Relaxed crystal structures

Sr2ScIrO6 (C2/m), relaxed in r2SCAN:
{"group": "C2/m", "cell": {"a": 9.757, "b": 5.629, "c": 5.68, "beta": 125.43}, "sites": [["Sr", "4i", 0.2491, 0, 0.746], ["Sc", "2a", 0, 0, 0], ["Ir", "2d", 0, 0.5, 0.5], ["O", "4i", 0.2573, 0, 0.2042], ["O", "8j", 0.0279, 0.2563, 0.2854]]}

La2IrO6 (P21/c), relaxed in r2SCAN:
{"group": "P2_1/c", "cell": {"a": 5.476, "b": 6.295, "c": 9.063, "beta": 122.34}, "sites": [["La", "4e", 0.2809, 0.0915, 0.7464], ["Ir", "2a", 0, 0, 0], ["O", "4e", 0.1157, 0.0481, 0.238], ["O", "4e", 0.2012, 0.7304, 0.0645], ["O", "4e", 0.3441, 0.1486, 0.0468]]}

La2IrO6 (P212121), relaxed in r2SCAN:
{"group": "P2_12_12_1", "cell": {"a": 5.538, "b": 8.805, "c": 10.843}, "sites": [["La", "4a", -0.0169, 0.3998, 0.0953], ["La", "4a", 0.4953, 0.721, 0.1641], ["Ir", "4a", 0.0386, 0.0003, 0.1113], ["O", "4a", 0.2791, -0.0117, 0.2448], ["O", "4a", 0.2093, 0.1771, 0.0541], ["O", "4a", 0.2645, 0.874, 0.0152], ["O", "4a", 0.8147, 0.1359, 0.1882], ["O", "4a", 0.877, 0.8369, 0.1902], ["O", "4a", 0.8407, -0.0201, 0.9656]]}

Ba3Ir2O9 (R-3c), relaxed in r2SCAN:
{"group": "R-3c", "cell": {"a": 10.042, "c": 14.025}, "sites": [["Ba", "18e", 0.3361, 0, 0.25], ["Ir", "12c", 0, 0, 0.1498], ["O", "18e", 0.852, 0, 0.25], ["O", "36f", 0.0013, 0.1635, 0.4127]]}

Ba3Ir2O9 (R-3m), relaxed in r2SCAN:
{"group": "R-3m", "cell": {"a": 5.718, "c": 20.742}, "sites": [["Ba", "3a", 0, 0, 0], ["Ba", "6c", 0, 0, 0.2141], ["Ir", "6c", 0, 0, 0.3913], ["O", "9e", 0.5, 0, 0], ["O", "18h", 0.1747, 0.8253, 0.1051]]}

Sr2FeIrO6 (P-1), relaxed in r2SCAN:
{"group": "P-1", "cell": {"a": 5.545, "b": 5.557, "c": 5.566, "alpha": 59.79, "beta": 60.34, "gamma": 60.2}, "sites": [["Sr", "2i", 0.2509, 0.2504, 0.2491], ["Fe", "1a", 0, 0, 0], ["Ir", "1h", 0.5, 0.5, 0.5], ["O", "2i", 0.2135, 0.7302, 0.2912], ["O", "2i", 0.2643, 0.736, 0.7584], ["O", "2i", 0.2809, 0.2238, 0.7758]]}

SrIr2O6 (P-31m), relaxed in r2SCAN:
{"group": "P-31m", "cell": {"a": 5.247, "c": 5.304}, "sites": [["Sr", "1a", 0, 0, 0], ["Ir", "2d", "1/3", "2/3", 0.5], ["O", "6k", 0.3707, 0, 0.3025]]}

CaIr2O6 (P-31m), relaxed in r2SCAN:
{"group": "P-31m", "cell": {"a": 5.214, "c": 4.92}, "sites": [["Ca", "1a", 0, 0, 0], ["Ir", "2d", "1/3", "2/3", 0.5], ["O", "6k", 0.3651, 0, 0.2882]]}

SrIr2O6 (Pnma), relaxed in r2SCAN:
{"group": "Pnma", "cell": {"a": 10.887, "b": 7.408, "c": 5.543}, "sites": [["Sr", "4c", 0.0449, 0.25, 0.0393], ["Ir", "8d", 0.1397, 0.5004, 0.5527], ["O", "4c", 0.1469, 0.25, 0.4524], ["O", "4c", 0.3707, 0.25, 0.1551], ["O", "8d", 0.0232, 0.5386, 0.2838], ["O", "8d", 0.2163, 0.0563, 0.8602]]}
